Relaxed surfaces of Ti9Ta3C8Au14Pd2 (P-3m1)

Miller indices refer to the conventional cell with roughly a = 6.2 Å, c = 15.8 Å. A slab's termination, or an adsorbate's site, needn't be the most stable one. Unless it was free, the lattice is the bulk crystal's, which may come from another functional.

A (0001) slab (14 Au, 8 C, 2 Pd, 3 Ta and 9 Ti atoms), relaxed in RPBE with the first 16 atoms held:
36
Lattice="6.2413 0 0 -3.1206 5.4051 0 0 0 28.6552" pbc="T T F"
Au 1.592 0.919 6.196
Au 4.65 0.919 6.196
Au 3.121 3.567 6.196
Pd 0 3.603 6.269
Au 0 1.805 8.442
Pd 3.121 1.802 8.447
Au -1.558 4.503 8.442
Au 1.558 4.503 8.442
Au 0 0 10.767
Au 3.121 0.022 10.762
Au 1.579 2.692 10.762
Au 4.662 2.692 10.762
Ti 1.552 0.896 12.941
Ti 4.689 0.896 12.941
Ti 0 3.603 12.927
Ti 3.121 3.612 12.941
C 0 1.795 14.024
C 3.121 1.802 14.017
C -1.566 4.508 14.024
C 1.566 4.508 14.024
Ti 0 0 15.358
Ta 3.121 0 15.358
Ta -1.56 2.703 15.358
Ta 1.56 2.703 15.358
C 1.553 0.897 16.697
C 4.688 0.897 16.697
C 0 3.603 16.706
C 3.121 3.612 16.697
Ti 0 1.792 17.765
Ti 3.121 1.802 17.78
Ti -1.569 4.509 17.765
Ti 1.569 4.509 17.765
Au 0 0 19.93
Au -1.559 2.703 19.924
Au 1.559 2.703 19.924
Au 0 5.404 19.924

A (0001) slab with H added as an adsorbate (14 Au, 8 C, 1 H, 2 Pd, 3 Ta and 9 Ti atoms), relaxed in RPBE with the first 20 atoms held:
37
Lattice="6.2413 0 0 -3.1206 5.4051 0 0 0 28.6552" pbc="T T F"
Au 0 0 6.224
Au -1.559 2.703 6.228
Au 1.559 2.703 6.228
Au 0 5.404 6.228
Ti 0 1.792 8.389
Ti 3.121 1.802 8.374
Ti -1.569 4.509 8.389
Ti 1.569 4.509 8.389
C 0 3.603 9.449
C 1.553 0.897 9.457
C 4.688 0.897 9.457
C 3.121 3.612 9.457
Ti 0 0 10.796
Ta 3.121 0 10.796
Ta -1.56 2.703 10.796
Ta 1.56 2.703 10.796
C 0 1.794 12.129
C 3.121 1.802 12.135
C -1.567 4.508 12.129
C 1.567 4.508 12.129
Ti 1.553 0.897 13.209
Ti 4.689 0.897 13.212
Ti 0.001 3.604 13.23
Ti 3.122 3.612 13.212
Au 3.125 0.029 15.397
Au 1.588 2.692 15.397
Au 4.665 2.693 15.397
Au 3.113 5.401 15.381
Au 0.008 1.795 17.694
Pd 3.14 1.813 17.737
Au -1.562 4.515 17.694
Au 1.523 4.482 17.742
Au 1.593 0.92 19.945
Pd -0.076 3.559 19.933
Au 4.688 0.832 20.003
Au 3.065 3.644 20.003
H -1.544 2.712 20.49

A (0001) slab with H added as an adsorbate (14 Au, 8 C, 1 H, 2 Pd, 3 Ta and 9 Ti atoms), relaxed in RPBE with the first 20 atoms held:
37
Lattice="6.2413 0 0 -3.1206 5.4051 0 0 0 28.6552" pbc="T T F"
Au 0 0 6.224
Au -1.559 2.703 6.228
Au 1.559 2.703 6.228
Au 0 5.404 6.228
Ti 0 1.792 8.389
Ti 3.121 1.802 8.374
Ti -1.569 4.509 8.389
Ti 1.569 4.509 8.389
C 0 3.603 9.449
C 1.553 0.897 9.457
C 4.688 0.897 9.457
C 3.121 3.612 9.457
Ti 0 0 10.796
Ta 3.121 0 10.796
Ta -1.56 2.703 10.796
Ta 1.56 2.703 10.796
C 0 1.794 12.129
C 3.121 1.802 12.135
C -1.567 4.508 12.129
C 1.567 4.508 12.129
Ti 1.552 0.897 13.211
Ti 4.69 0.897 13.211
Ti 0 3.603 13.226
Ti 3.121 3.613 13.214
Au 0.004 0.001 15.385
Au 3.123 0.035 15.402
Au 1.588 2.702 15.39
Au 4.661 2.702 15.39
Au 0.011 1.795 17.671
Pd 3.136 1.8 17.717
Au -1.526 4.525 17.739
Au 1.545 4.529 17.733
Pd 0.02 3.497 19.937
Au 1.645 0.939 20.013
Au 4.625 0.936 20.014
Au 3.127 3.593 19.952
H 0.013 1.833 20.577

A (0001) slab with OH added as an adsorbate (14 Au, 8 C, 1 H, 1 O, 2 Pd, 3 Ta and 9 Ti atoms), relaxed in RPBE with the first 16 atoms held:
38
Lattice="6.2413 0 0 -3.1206 5.4051 0 0 0 28.6552" pbc="T T F"
Au 1.592 0.919 6.196
Au 4.65 0.919 6.196
Au 3.121 3.567 6.196
Pd 0 3.603 6.269
Au 0 1.805 8.442
Pd 3.121 1.802 8.447
Au -1.558 4.503 8.442
Au 1.558 4.503 8.442
Au 0 0 10.767
Au 3.121 0.022 10.762
Au 1.579 2.692 10.762
Au 4.662 2.692 10.762
Ti 1.552 0.896 12.941
Ti 4.689 0.896 12.941
Ti 0 3.603 12.927
Ti 3.121 3.612 12.941
C 0 1.795 14.022
C 3.121 1.802 14.016
C -1.566 4.508 14.022
C 1.566 4.508 14.022
Ti 0 0 15.355
Ta 3.121 0.003 15.356
Ta 1.563 2.701 15.356
Ta 4.679 2.701 15.356
C 1.551 0.895 16.688
C 4.691 0.895 16.687
C 0 3.603 16.694
C 3.121 3.615 16.687
Ti 0 1.794 17.754
Ti 3.122 1.801 17.81
Ti -1.567 4.508 17.754
Ti 1.567 4.509 17.754
Au -0.001 0.001 19.868
Au 3.12 0.001 19.898
Au -1.561 2.703 19.898
Au 1.564 2.701 19.896
O -0.005 3.607 21.569
H -0.018 3.614 22.543

A (0001) slab with OH added as an adsorbate (14 Au, 8 C, 1 H, 1 O, 2 Pd, 3 Ta and 9 Ti atoms), relaxed in RPBE with the first 16 atoms held:
38
Lattice="6.2413 0 0 -3.1206 5.4051 0 0 0 28.6552" pbc="T T F"
Au 1.592 0.919 6.196
Au 4.65 0.919 6.196
Au 3.121 3.567 6.196
Pd 0 3.603 6.269
Au 0 1.805 8.442
Pd 3.121 1.802 8.447
Au -1.558 4.503 8.442
Au 1.558 4.503 8.442
Au 0 0 10.767
Au 3.121 0.022 10.762
Au 1.579 2.692 10.762
Au 4.662 2.692 10.762
Ti 1.552 0.896 12.941
Ti 4.689 0.896 12.941
Ti 0 3.603 12.927
Ti 3.121 3.612 12.941
C 0 1.794 14.021
C 3.121 1.801 14.016
C -1.566 4.508 14.023
C 1.566 4.508 14.023
Ti 0 0 15.357
Ta 3.121 0.004 15.36
Ta 1.561 2.701 15.353
Ta 4.68 2.701 15.353
C 1.552 0.896 16.692
C 4.689 0.896 16.692
C 0 3.601 16.695
C 3.121 3.618 16.678
Ti 0 1.791 17.753
Ti 3.121 1.834 17.802
Ti -1.571 4.497 17.759
Ti 1.571 4.497 17.759
Au 3.121 0.037 19.855
Au -1.504 2.689 19.934
Au 1.504 2.689 19.934
Au 3.121 5.353 19.868
O 0 2.576 21.756
H 0 3.373 22.315

A (0001) slab with OH added as an adsorbate (14 Au, 8 C, 1 H, 1 O, 2 Pd, 3 Ta and 9 Ti atoms), relaxed in RPBE with the first 20 atoms held:
38
Lattice="6.2413 0 0 -3.1206 5.4051 0 0 0 28.6552" pbc="T T F"
Au 0 0 6.224
Au -1.559 2.703 6.228
Au 1.559 2.703 6.228
Au 0 5.404 6.228
Ti 0 1.792 8.389
Ti 3.121 1.802 8.374
Ti -1.569 4.509 8.389
Ti 1.569 4.509 8.389
C 0 3.603 9.449
C 1.553 0.897 9.457
C 4.688 0.897 9.457
C 3.121 3.612 9.457
Ti 0 0 10.796
Ta 3.121 0 10.796
Ta -1.56 2.703 10.796
Ta 1.56 2.703 10.796
C 0 1.794 12.129
C 3.121 1.802 12.135
C -1.567 4.508 12.129
C 1.567 4.508 12.129
Ti 1.551 0.896 13.213
Ti 4.69 0.896 13.213
Ti 0 3.604 13.221
Ti 3.121 3.613 13.213
Au 3.125 0.018 15.387
Au 1.578 2.695 15.388
Au 4.668 2.692 15.388
Au 3.119 5.402 15.402
Au 0.015 1.836 17.721
Pd 3.114 1.796 17.675
Au -1.517 4.49 17.717
Au 1.52 4.476 17.748
Au 1.616 0.918 19.943
Au 4.647 0.945 19.933
Au 3.151 3.548 19.932
Pd -0.073 3.552 20.027
O 0.074 3.618 22.021
H -0.721 3.208 22.408
